Relaxed crystal structures

FeRuO4 (P21/c), relaxed in r2SCAN+U:
{"group": "P2_1/c", "cell": {"a": 6.033, "b": 4.569, "c": 5.486, "beta": 123.35}, "sites": [["Fe", "2a", 0, 0, 0], ["Ru", "2b", 0.5, 0, 0], ["O", "4e", 0.1618, 0.3071, 0.3029], ["O", "4e", 0.6463, 0.293, 0.309]]}
